Relaxed structures: Pnma SrCaSi(101) on P4/mbm RbAlF4(100)

1 cell of SrCaSi(101) on 2 of RbAlF4(100), with [010] along [010]; the film is strained by +3.3% and +2.5% in the plane and −1.6% along its normal. The learned potential PET-MAD placed the film on the substrate, for up to three pairs of terminations. DFT then relaxed up to 6 Å on each side of the interface, with the rest of the substrate held and the rest of the film rigid, and the same atoms of each slab alone.

The interface (16 Al, 16 Ca, 64 F, 16 Rb, 16 Si and 16 Sr atoms), relaxed in r2SCAN+rVV10:
144
Lattice="5.0745 0 0 0 12.466 0 0 0 57.6" pbc="T T F"
F 3.98 0.006 6.962
F 3.98 6.239 6.962
Rb 4.861 3.125 7.518
Rb 4.861 9.358 7.518
F 2.243 1.668 7.686
F 2.244 4.573 7.682
F 2.243 7.901 7.686
F 2.244 10.806 7.682
Al 2.605 0.004 8.006
Al 2.605 6.237 8.006
F 1.03 0.002 8.995
F 1.03 6.235 8.995
F 3.512 0.002 9.521
F 3.512 6.235 9.521
Rb 2.479 3.118 10.397
Rb 2.479 9.351 10.397
Al 0.009 0.001 10.505
F 5.041 1.76 10.471
F 5.041 4.475 10.465
Al 0.009 6.234 10.505
F 5.041 7.993 10.471
F 5.041 10.708 10.465
F 1.518 0 11.524
F 1.518 6.233 11.524
F 4.064 6.231 12.028
F 4.064 12.464 12.028
Al 2.537 0 13.046
F 2.537 1.762 13.046
Rb 0 3.116 13.046
F 2.537 4.471 13.046
Al 2.537 6.233 13.046
F 2.537 7.995 13.046
Rb 0 9.35 13.046
F 2.537 10.704 13.046
F 1.022 0 14.068
F 1.022 6.233 14.068
F 3.559 0 14.561
F 3.559 6.233 14.561
Al 0 0 15.583
F 0 1.762 15.583
Rb 2.537 3.116 15.583
F 0 4.471 15.583
Al 0 6.233 15.583
F 0 7.995 15.583
Rb 2.537 9.35 15.583
F 0 10.704 15.583
F 1.515 0 16.605
F 1.515 6.233 16.605
F 4.053 0 17.099
F 4.053 6.233 17.099
Al 2.537 0 18.121
F 2.537 1.762 18.121
Rb 0 3.116 18.121
F 2.537 4.471 18.121
Al 2.537 6.233 18.121
F 2.537 7.995 18.121
Rb 0 9.35 18.121
F 2.537 10.704 18.121
F 1.022 0 19.143
F 1.022 6.233 19.143
F 3.559 0 19.636
F 3.559 6.233 19.636
Al 0 0 20.658
F 0 1.762 20.658
Rb 2.537 3.116 20.658
F 0 4.471 20.658
Al 0 6.233 20.658
F 0 7.995 20.658
Rb 2.537 9.35 20.658
F 0 10.704 20.658
F 1.531 6.219 21.647
F 1.428 12.465 21.823
F 3.992 0.038 22.151
F 4.059 6.267 22.179
F 2.588 4.389 23.059
Rb 0.003 3.164 23.19
Al 2.529 6.146 23.176
Rb 5.054 9.456 23.166
F 2.544 10.644 23.152
F 2.422 7.882 23.326
Al 2.573 12.387 23.294
F 2.434 1.647 23.462
F 0.954 5.899 24.129
F 1.192 12.147 24.599
F 3.526 6.016 24.707
F 3.775 12.261 24.661
F 4.864 8.023 25.354
F 4.814 1.9 25.536
Al 0.022 6.334 25.592
Al 0.061 0.251 25.841
Rb 2.54 3.329 26.115
Rb 2.362 9.093 26.141
F 4.901 4.772 26.335
F 1.464 6.528 26.548
F 4.469 11.492 26.855
F 1.284 0.656 27.05
Sr 0.962 5.533 28.765
Si 3.701 7.912 29.125
Sr 3.756 11.058 29.221
Ca 1.116 1.544 29.299
Si 3.617 3.101 29.904
Ca 1.158 8.631 30.393
Ca 3.605 5.921 31.262
Si 1.127 11.62 31.366
Ca 3.641 0.861 32.034
Sr 1.093 3.428 32.496
Si 1.089 6.659 32.791
Sr 3.676 9.338 32.755
Si 3.649 2.357 34.694
Sr 1.114 12.067 34.674
Sr 3.648 5.631 34.913
Ca 1.113 8.275 35.326
Si 3.65 9.982 35.921
Ca 1.113 3.057 36.253
Ca 3.65 0.451 37.108
Si 1.115 5.994 37.441
Ca 3.65 7.699 38.032
Sr 1.115 10.34 38.446
Si 1.114 1.15 38.667
Sr 3.653 3.906 38.69
Sr 1.114 6.586 40.615
Si 3.649 9.341 40.635
Sr 3.648 0.15 40.854
Ca 1.113 2.794 41.267
Si 3.65 4.5 41.862
Ca 1.113 10.042 42.194
Ca 3.65 7.436 43.049
Si 1.115 0.512 43.382
Ca 3.65 2.218 43.973
Sr 1.115 4.858 44.387
Si 1.114 8.135 44.608
Sr 3.653 10.891 44.631
Si 3.651 3.837 46.477
Sr 1.116 1.164 46.554
Sr 3.648 7.054 46.751
Ca 1.113 9.683 47.29
Ca 1.115 4.58 48.01
Si 3.647 11.397 47.973
Ca 3.652 1.957 48.928
Si 1.111 7.376 49.329
Ca 3.649 8.884 49.863
Si 1.116 2.696 50.207
Sr 1.104 12.081 50.181
Sr 3.658 5.012 50.616

The strained slab of Pnma SrCaSi(101) alone (16 Ca, 16 Si and 16 Sr atoms), relaxed in r2SCAN+rVV10:
48
Lattice="5.0745 0 0 0 12.466 0 0 0 35.84" pbc="T T F"
Sr 1.06 5.599 6.939
Si 3.582 7.868 7.396
Sr 3.579 10.961 7.39
Ca 1.037 1.687 7.696
Si 3.573 3.172 8.261
Ca 1.043 8.621 8.633
Ca 3.587 5.954 9.539
Si 1.041 11.629 9.572
Ca 3.578 0.866 10.284
Sr 1.045 3.503 10.821
Sr 3.58 9.358 11.008
Si 1.047 6.716 11.09
Sr 1.044 12.126 12.95
Si 3.579 2.415 12.97
Sr 3.578 5.69 13.189
Ca 1.043 8.334 13.602
Si 3.58 10.041 14.197
Ca 1.042 3.116 14.529
Ca 3.58 0.51 15.384
Si 1.045 6.053 15.717
Ca 3.58 7.758 16.308
Sr 1.044 10.398 16.722
Si 1.044 1.209 16.943
Sr 3.583 3.965 16.966
Sr 1.044 6.645 18.891
Si 3.579 9.4 18.911
Sr 3.578 0.209 19.13
Ca 1.043 2.853 19.543
Si 3.58 4.559 20.138
Ca 1.042 10.101 20.47
Ca 3.58 7.495 21.325
Si 1.045 0.571 21.658
Ca 3.58 2.276 22.249
Sr 1.044 4.917 22.663
Si 1.044 8.194 22.884
Sr 3.583 10.95 22.907
Sr 1.046 1.223 24.83
Si 3.58 3.896 24.753
Sr 3.578 7.113 25.026
Ca 1.042 9.742 25.566
Si 3.577 11.456 26.249
Ca 1.044 4.639 26.286
Ca 3.582 2.016 27.203
Si 1.041 7.435 27.605
Ca 3.578 8.943 28.138
Si 1.046 2.755 28.483
Sr 1.034 12.139 28.457
Sr 3.587 5.071 28.892

The interface (16 Al, 16 Ca, 64 F, 16 Rb, 16 Si and 16 Sr atoms), relaxed in r2SCAN+rVV10:
144
Lattice="5.0745 0 0 0 12.466 0 0 0 57.6" pbc="T T F"
F 1.444 0.009 6.72
F 1.444 6.242 6.72
Rb 0.32 3.124 7.607
Rb 0.32 9.357 7.607
F 2.994 1.639 7.889
F 2.988 4.606 7.894
F 2.994 7.872 7.889
F 2.988 10.839 7.894
Al 2.462 0.008 8.11
Al 2.462 6.241 8.11
F 1.054 0.013 9.177
F 1.054 6.246 9.177
F 3.541 0.009 9.643
F 3.541 6.242 9.643
F 0.017 1.761 10.639
Rb 2.603 3.122 10.566
F 0.018 4.479 10.623
F 0.017 7.994 10.639
Rb 2.603 9.355 10.566
F 0.018 10.712 10.623
Al 5.06 0.004 10.68
Al 5.06 6.237 10.68
F 1.51 0 11.7
F 1.51 6.233 11.7
F 4.054 6.23 12.19
F 4.054 12.463 12.19
Al 2.537 0 13.218
F 2.537 1.762 13.218
Rb 0 3.116 13.218
F 2.537 4.471 13.218
Al 2.537 6.233 13.218
F 2.537 7.995 13.218
Rb 0 9.35 13.218
F 2.537 10.704 13.218
F 1.022 0 14.24
F 1.022 6.233 14.24
F 3.559 0 14.733
F 3.559 6.233 14.733
Al 0 0 15.755
F 0 1.762 15.755
Rb 2.537 3.116 15.755
F 0 4.471 15.755
Al 0 6.233 15.755
F 0 7.995 15.755
Rb 2.537 9.35 15.755
F 0 10.704 15.755
F 1.515 0 16.777
F 1.515 6.233 16.777
F 4.053 0 17.27
F 4.053 6.233 17.27
Al 2.537 0 18.292
F 2.537 1.762 18.292
Rb 0 3.116 18.292
F 2.537 4.471 18.292
Al 2.537 6.233 18.292
F 2.537 7.995 18.292
Rb 0 9.35 18.292
F 2.537 10.704 18.292
F 1.022 0 19.314
F 1.022 6.233 19.314
F 3.559 0 19.807
F 3.559 6.233 19.807
Al 0 0 20.829
F 0 1.762 20.829
Rb 2.537 3.116 20.829
F 0 4.471 20.829
Al 0 6.233 20.829
F 0 7.995 20.829
Rb 2.537 9.35 20.829
F 0 10.704 20.829
F 1.487 0.014 21.93
F 1.483 6.314 21.892
F 4.029 6.223 22.296
F 4.036 12.45 22.371
F 2.462 4.374 23.134
Rb 0.023 9.485 23.349
Rb 5.051 3.166 23.352
Al 2.548 6.111 23.354
F 2.554 10.672 23.392
Al 2.537 12.421 23.465
F 2.599 1.683 23.58
F 2.635 7.835 23.614
F 1.167 5.962 24.543
F 1.044 12.353 24.54
F 3.77 5.702 24.679
F 3.678 12.271 25.026
F 0.206 8.039 25.543
F 0.322 2.007 25.728
Al 4.956 6.382 25.799
Al 5.041 0.363 26.028
Rb 2.68 9.196 26.369
Rb 2.581 3.431 26.516
F 0.414 5.064 26.753
F 3.649 6.668 26.91
F 0.93 11.742 26.943
F 4.014 0.771 27.408
Sr 4.391 5.87 29.126
Sr 1.636 11.432 29.427
Si 1.67 8.31 29.494
Ca 4.272 1.863 29.613
Si 1.77 3.443 30.186
Ca 4.215 9.025 30.684
Ca 1.766 6.275 31.572
Si 4.263 11.989 31.647
Ca 1.74 1.196 32.318
Sr 4.28 3.761 32.796
Sr 1.696 9.698 33.018
Si 4.284 7 33.07
Si 1.722 2.703 34.976
Sr 4.261 12.413 34.956
Sr 1.721 5.978 35.195
Ca 4.26 8.622 35.608
Si 1.722 10.328 36.202
Ca 4.26 3.403 36.535
Ca 1.723 0.798 37.389
Si 4.262 6.34 37.722
Ca 1.723 8.045 38.314
Sr 4.261 10.686 38.728
Si 4.261 1.497 38.949
Sr 1.726 4.253 38.972
Sr 4.261 6.932 40.897
Si 1.722 9.688 40.917
Sr 1.721 0.496 41.136
Ca 4.26 3.141 41.549
Si 1.722 4.847 42.144
Ca 4.26 10.388 42.476
Ca 1.723 7.782 43.331
Si 4.262 0.859 43.663
Ca 1.723 2.564 44.255
Sr 4.261 5.205 44.669
Si 4.261 8.481 44.89
Sr 1.726 11.237 44.913
Sr 4.263 1.51 46.836
Si 1.723 4.183 46.759
Sr 1.72 7.401 47.032
Ca 4.26 10.03 47.572
Ca 4.262 4.927 48.292
Si 1.72 11.744 48.255
Ca 1.725 2.304 49.209
Si 4.258 7.723 49.611
Ca 1.721 9.231 50.144
Si 4.263 3.043 50.489
Sr 4.251 12.427 50.463
Sr 1.73 5.359 50.898
